Relaxed structures from a DFT study of these cases:
- tricarbonyl(trimethylenemethane)ruthenium adsorbed on a full inhibitor layer of benzotriazole (bound by benzotriazole → C6H5N3*; 1.9 per nm²) on bare Ru(0001)
- the reaction Ru(tmm)(CO)3 → Ru(tmm)(CO)2* + CO* (Ru(tmm)(CO)3 = tricarbonyl(trimethylenemethane)ruthenium) at a full inhibitor layer of benzotriazole (bound by benzotriazole → C6H5N3*; 1.9 per nm²) on bare Ru(0001)
- tricarbonyl(trimethylenemethane)ruthenium adsorbed on a full inhibitor layer of benzotriazole (bound by benzotriazole → C6H5N3*; 1.9 per nm²), less one molecule per cell, on bare Ru(0001)
- the reaction Ru(tmm)(CO)3 → Ru(tmm)(CO)2* + CO* (Ru(tmm)(CO)3 = tricarbonyl(trimethylenemethane)ruthenium) at a full inhibitor layer of benzotriazole (bound by benzotriazole → C6H5N3*; 1.9 per nm²), less one molecule per cell, on bare Ru(0001)

They can include metastable forms and reference structures, such as a clean host or a free molecule. Learned potentials proposed many of the starting structures, and made any amorphous part.

A slab (C25H21N9O3Ru101), relaxed in r2SCAN+rVV10 with the first 50 atoms held:
159
Lattice="13.485 0 0 -6.7425 11.6784 0 0 0 27.5" pbc="T T F"
Ru 0 1.557 6
Ru 2.697 1.557 6
Ru 5.394 1.557 6
Ru 8.091 1.557 6
Ru 10.788 1.557 6
Ru -1.349 3.893 6
Ru 1.348 3.893 6
Ru 4.045 3.893 6
Ru 6.742 3.893 6
Ru 9.439 3.893 6
Ru -2.697 6.229 6
Ru 0 6.229 6
Ru 2.697 6.229 6
Ru 5.394 6.229 6
Ru 8.091 6.229 6
Ru -4.046 8.564 6
Ru -1.349 8.564 6
Ru 1.348 8.564 6
Ru 4.045 8.564 6
Ru 6.742 8.564 6
Ru -5.394 10.9 6
Ru -2.697 10.9 6
Ru 0 10.9 6
Ru 2.697 10.9 6
Ru 5.394 10.9 6
Ru 1.348 0.779 8.126
Ru 4.045 0.779 8.126
Ru 6.742 0.779 8.126
Ru 9.439 0.779 8.126
Ru 12.136 0.779 8.126
Ru 0 3.114 8.126
Ru 2.697 3.114 8.126
Ru 5.394 3.114 8.126
Ru 8.091 3.114 8.126
Ru 10.788 3.114 8.126
Ru -1.349 5.45 8.126
Ru 1.348 5.45 8.126
Ru 4.045 5.45 8.126
Ru 6.742 5.45 8.126
Ru 9.439 5.45 8.126
Ru -2.697 7.786 8.126
Ru 0 7.786 8.126
Ru 2.697 7.786 8.126
Ru 5.394 7.786 8.126
Ru 8.091 7.786 8.126
Ru -4.046 10.121 8.126
Ru -1.349 10.121 8.126
Ru 1.348 10.121 8.126
Ru 4.045 10.121 8.126
Ru 6.742 10.121 8.126
Ru 0.024 1.57 10.237
Ru 5.402 1.56 10.203
Ru 10.779 1.568 10.24
Ru -1.328 3.881 10.203
Ru 4.057 3.886 10.229
Ru 6.747 3.877 10.244
Ru 2.699 6.219 10.222
Ru 8.112 6.256 10.239
Ru 1.34 8.541 10.212
Ru -1.369 8.557 10.247
Ru 4.07 8.573 10.205
Ru -5.392 10.901 10.241
Ru -0.034 10.938 10.246
Ru 2.746 10.924 10.22
Ru 2.709 1.556 10.274
Ru 8.071 1.554 10.276
Ru 1.334 3.891 10.259
Ru 9.453 3.894 10.258
Ru -2.685 6.223 10.266
Ru 0.007 6.227 10.264
Ru 5.402 6.26 10.252
Ru -4.046 8.565 10.264
Ru 6.735 8.56 10.298
Ru -2.678 10.905 10.278
Ru 5.399 10.874 10.259
Ru 1.353 10.14 12.189
Ru 1.347 0.807 12.285
Ru 4.006 0.77 12.327
Ru 9.454 0.785 12.331
Ru 2.638 3.131 12.328
Ru 8.121 3.119 12.289
Ru 10.734 3.084 12.332
Ru 4.065 5.402 12.278
Ru 6.79 5.446 12.264
Ru 9.4 5.43 12.286
Ru 1.384 5.458 12.284
Ru 2.647 7.73 12.268
Ru 0.03 7.827 12.324
Ru -4.012 10.136 12.312
Ru 12.187 0.773 12.373
Ru 0.051 3.088 12.357
Ru 5.388 3.237 12.4
Ru -1.345 5.545 12.425
Ru -2.691 7.695 12.357
Ru 5.351 7.778 12.447
Ru -1.336 10.097 12.391
Ru 6.787 10.132 12.396
Ru 6.796 0.748 12.538
Ru 8.06 7.802 12.486
Ru 4.009 10.237 12.452
N -1.318 3.927 13.532
N 5.301 1.684 13.57
N 3.88 8.619 13.563
N 4.593 4.342 13.988
N 2.99 11.235 14.026
N -2.121 6.513 14.083
C 7.19 6.833 14.067
C -5.407 9.726 14.071
C 12.448 0.86 14.207
N 2.81 8.223 14.325
C 1.703 9.111 14.317
C 1.763 10.545 14.259
N 4.339 1.345 14.436
N 11.284 3.481 14.413
O 7.112 5.639 14.405
C 0.415 8.414 14.444
C 0.544 11.368 14.442
O -4.345 10.22 14.469
C 3.459 3.719 14.564
H -1.397 6.976 14.617
C -0.766 9.243 14.581
C -0.712 10.641 14.571
H 5.25 4.75 14.652
Ru 6.646 8.591 14.721
C 3.38 2.307 14.788
H 3.505 11.542 14.848
H -1.689 8.804 14.936
H -1.571 11.182 14.947
H 2.565 5.629 14.971
C -2.969 5.811 14.988
H 0.47 7.484 15.009
H 7.416 0.559 15.089
C 10.475 4.395 15.089
C 2.451 4.556 15.121
O 12.535 0.913 15.363
C 2.285 1.814 15.539
H 2.237 0.741 15.69
C 1.424 4.041 15.881
C -3.674 6.558 15.941
H -3.619 7.64 15.873
H 4.138 9.33 15.94
C 9.626 3.8 16.04
C 1.351 2.659 16.094
H 9.598 2.717 16.064
C 5.162 9.64 16.099
H 4.817 7.043 16.161
H 5.362 10.697 16.185
H 0.676 4.7 16.305
C 5.83 7.361 16.392
H 0.544 2.248 16.683
H 6.525 6.599 16.713
C 6.056 8.729 16.718
C 7.426 9.129 16.729
H -5.831 10.186 16.8
C 9.06 5.951 16.929
C 8.933 4.56 16.953
H 8.185 8.456 17.1
H 8.317 4.08 17.704
H 8.562 6.548 17.681

A slab (C19H16N6O3Ru101), relaxed in r2SCAN+rVV10 with the first 50 atoms held:
145
Lattice="13.485 0 0 -6.7425 11.6784 0 0 0 25" pbc="T T F"
Ru 0 1.557 6
Ru 2.697 1.557 6
Ru 5.394 1.557 6
Ru 8.091 1.557 6
Ru 10.788 1.557 6
Ru -1.349 3.893 6
Ru 1.348 3.893 6
Ru 4.045 3.893 6
Ru 6.742 3.893 6
Ru 9.439 3.893 6
Ru -2.697 6.229 6
Ru 0 6.229 6
Ru 2.697 6.229 6
Ru 5.394 6.229 6
Ru 8.091 6.229 6
Ru -4.046 8.564 6
Ru -1.349 8.564 6
Ru 1.348 8.564 6
Ru 4.045 8.564 6
Ru 6.742 8.564 6
Ru -5.394 10.9 6
Ru -2.697 10.9 6
Ru 0 10.9 6
Ru 2.697 10.9 6
Ru 5.394 10.9 6
Ru 1.348 0.779 8.126
Ru 4.045 0.779 8.126
Ru 6.742 0.779 8.126
Ru 9.439 0.779 8.126
Ru 12.136 0.779 8.126
Ru 0 3.114 8.126
Ru 2.697 3.114 8.126
Ru 5.394 3.114 8.126
Ru 8.091 3.114 8.126
Ru 10.788 3.114 8.126
Ru -1.349 5.45 8.126
Ru 1.348 5.45 8.126
Ru 4.045 5.45 8.126
Ru 6.742 5.45 8.126
Ru 9.439 5.45 8.126
Ru -2.697 7.786 8.126
Ru 0 7.786 8.126
Ru 2.697 7.786 8.126
Ru 5.394 7.786 8.126
Ru 8.091 7.786 8.126
Ru -4.046 10.121 8.126
Ru -1.349 10.121 8.126
Ru 1.348 10.121 8.126
Ru 4.045 10.121 8.126
Ru 6.742 10.121 8.126
Ru 2.694 1.564 10.215
Ru 10.786 1.554 10.246
Ru -1.314 3.898 10.224
Ru 4.065 3.9 10.24
Ru 9.443 3.87 10.241
Ru -2.665 6.232 10.235
Ru 2.704 6.226 10.242
Ru 8.062 6.246 10.217
Ru 1.349 8.543 10.237
Ru 4.08 8.577 10.212
Ru -5.372 10.904 10.24
Ru -2.697 10.904 10.245
Ru -0.035 10.92 10.229
Ru 2.725 10.9 10.234
Ru 5.389 10.885 10.244
Ru 5.378 1.547 10.253
Ru 0.035 1.585 10.279
Ru 8.095 1.573 10.269
Ru 1.348 3.874 10.262
Ru 6.75 3.896 10.255
Ru -0.002 6.229 10.29
Ru 5.405 6.245 10.274
Ru 6.743 8.541 10.259
Ru -4.048 8.576 10.261
Ru -1.352 8.567 10.252
Ru 9.415 5.488 12.241
Ru 1.331 10.157 12.25
Ru 6.745 0.793 12.296
Ru 9.472 0.757 12.312
Ru 12.162 0.767 12.282
Ru 5.422 3.091 12.305
Ru 10.768 3.064 12.306
Ru 2.736 3.153 12.324
Ru 4.055 5.432 12.274
Ru 1.381 5.474 12.315
Ru 2.685 7.741 12.287
Ru -2.691 7.774 12.326
Ru 8.084 7.823 12.321
Ru -4.026 10.105 12.292
Ru 6.803 10.108 12.286
Ru 1.262 0.686 12.388
Ru 3.936 0.77 12.398
Ru 8.113 3.138 12.376
Ru 6.725 5.469 12.386
Ru 0.025 7.828 12.368
Ru 5.404 7.778 12.38
Ru -1.355 10.15 12.378
Ru 4.023 10.217 12.442
Ru 0.025 3.108 12.49
Ru -1.384 5.568 12.46
N -1.448 3.961 13.603
N 4.011 8.606 13.599
C 1.454 3.762 13.882
C 4.285 1.892 13.979
N -2.403 6.512 14.066
N 3.038 11.211 14.056
C -6.671 11.639 14.072
H 12.508 0.392 14.199
H 6.684 10.522 14.244
C 9.894 5.755 14.287
C 8.624 6.447 14.27
N 2.946 8.158 14.343
C 1.824 8.998 14.344
C 1.852 10.447 14.284
C 0.576 11.13 14.263
N 10.998 3.491 14.369
C 9.865 4.312 14.362
O 1.385 4.893 14.422
H 7.365 0.534 14.459
O 5.325 2.337 14.475
C 8.594 3.611 14.538
C 7.374 5.769 14.525
H 8.68 7.53 14.465
C 0.55 8.29 14.522
C -0.679 10.45 14.506
Ru 2.302 1.962 14.605
C -0.654 9.04 14.633
C 7.392 4.363 14.656
H -1.828 6.65 14.894
H -1.495 11.01 14.946
H 3.564 11.467 14.889
H 8.652 2.628 14.991
H 6.511 3.87 15.033
H 6.552 6.332 14.952
H 0.622 7.295 14.952
H -1.549 8.563 15.001
H -4.237 10.8 15.089
C 0.837 0.492 15.235
H -0.446 2.218 15.508
C -4.641 11.652 15.631
C 0.449 1.711 15.851
C 3.023 2.832 16.099
H 2.406 0.071 16.666
H 0.725 1.883 16.884
O 3.496 3.384 16.988

A slab (C19H16N6O3Ru101), relaxed in r2SCAN+rVV10 with the first 50 atoms held:
145
Lattice="13.485 0 0 -6.7425 11.6784 0 0 0 25" pbc="T T F"
Ru 0 1.557 6
Ru 2.697 1.557 6
Ru 5.394 1.557 6
Ru 8.091 1.557 6
Ru 10.788 1.557 6
Ru -1.349 3.893 6
Ru 1.348 3.893 6
Ru 4.045 3.893 6
Ru 6.742 3.893 6
Ru 9.439 3.893 6
Ru -2.697 6.229 6
Ru 0 6.229 6
Ru 2.697 6.229 6
Ru 5.394 6.229 6
Ru 8.091 6.229 6
Ru -4.046 8.564 6
Ru -1.349 8.564 6
Ru 1.348 8.564 6
Ru 4.045 8.564 6
Ru 6.742 8.564 6
Ru -5.394 10.9 6
Ru -2.697 10.9 6
Ru 0 10.9 6
Ru 2.697 10.9 6
Ru 5.394 10.9 6
Ru 1.348 0.779 8.126
Ru 4.045 0.779 8.126
Ru 6.742 0.779 8.126
Ru 9.439 0.779 8.126
Ru 12.136 0.779 8.126
Ru 0 3.114 8.126
Ru 2.697 3.114 8.126
Ru 5.394 3.114 8.126
Ru 8.091 3.114 8.126
Ru 10.788 3.114 8.126
Ru -1.349 5.45 8.126
Ru 1.348 5.45 8.126
Ru 4.045 5.45 8.126
Ru 6.742 5.45 8.126
Ru 9.439 5.45 8.126
Ru -2.697 7.786 8.126
Ru 0 7.786 8.126
Ru 2.697 7.786 8.126
Ru 5.394 7.786 8.126
Ru 8.091 7.786 8.126
Ru -4.046 10.121 8.126
Ru -1.349 10.121 8.126
Ru 1.348 10.121 8.126
Ru 4.045 10.121 8.126
Ru 6.742 10.121 8.126
Ru 2.709 1.562 10.221
Ru 10.789 1.551 10.247
Ru -1.314 3.896 10.23
Ru 4.059 3.885 10.222
Ru 6.75 3.881 10.237
Ru 9.447 3.868 10.237
Ru -2.664 6.233 10.238
Ru 2.703 6.227 10.234
Ru 8.069 6.252 10.211
Ru 1.346 8.547 10.238
Ru 4.084 8.574 10.211
Ru -5.37 10.895 10.231
Ru -0.038 10.915 10.221
Ru 2.724 10.898 10.234
Ru 5.392 10.881 10.244
Ru 0.032 1.583 10.272
Ru 5.39 1.555 10.267
Ru 8.092 1.569 10.274
Ru 1.33 3.882 10.251
Ru -0.005 6.228 10.292
Ru 5.409 6.241 10.262
Ru 6.746 8.54 10.259
Ru -4.045 8.572 10.262
Ru -1.357 8.565 10.258
Ru -2.694 10.922 10.266
Ru 9.411 5.475 12.232
Ru 9.473 0.741 12.32
Ru 12.168 0.759 12.282
Ru 10.767 3.058 12.305
Ru 2.726 3.161 12.294
Ru 5.389 3.158 12.344
Ru 4.06 5.403 12.258
Ru 1.386 5.477 12.311
Ru 2.696 7.742 12.278
Ru -2.697 7.77 12.338
Ru 8.088 7.825 12.322
Ru -4.021 10.128 12.293
Ru 6.809 10.112 12.284
Ru 1.326 10.166 12.252
Ru 1.272 0.691 12.371
Ru 3.981 0.809 12.446
Ru 6.747 0.784 12.354
Ru 8.122 3.132 12.375
Ru 6.725 5.456 12.37
Ru 0.028 7.823 12.384
Ru 5.423 7.76 12.371
Ru -1.36 10.132 12.384
Ru 4.033 10.205 12.432
Ru 0.052 3.106 12.526
Ru -1.392 5.564 12.463
N -1.446 3.954 13.598
N 4.058 8.583 13.584
C 5.331 1.611 13.736
C 1.463 3.871 13.943
N -2.446 6.483 14.074
N 3.06 11.158 14.061
C -6.691 11.649 14.082
H 12.484 0.387 14.206
H 6.679 10.531 14.25
C 9.86 5.708 14.285
C 8.574 6.369 14.275
N 3.015 8.098 14.335
C 1.894 10.361 14.288
C 0.619 11.024 14.312
N 11.01 3.467 14.369
C 9.861 4.263 14.361
O 1.381 5.014 14.435
C 1.885 8.913 14.353
H 7.408 0.412 14.536
Ru 2.098 2.042 14.51
C 8.604 3.532 14.527
C 7.332 5.663 14.505
H 8.599 7.451 14.483
C 0.623 8.193 14.542
C -0.633 10.331 14.523
C 7.375 4.244 14.607
C -0.589 8.92 14.646
O 5.532 1.661 14.924
H -1.871 6.605 14.906
H 3.597 11.399 14.892
H 8.679 2.548 14.976
H 6.506 3.72 14.984
H 6.507 6.198 14.959
H 0.707 7.192 14.951
H -1.479 8.434 15.014
H -1.449 10.882 14.975
H -4.232 10.877 15.066
C 0.806 0.518 15.252
C 2.085 0.039 15.607
H -0.519 2.212 15.554
C 0.414 1.752 15.863
C 3.147 2.79 15.86
H 2.454 0.204 16.611
O 3.758 3.319 16.679
H 0.707 1.935 16.89
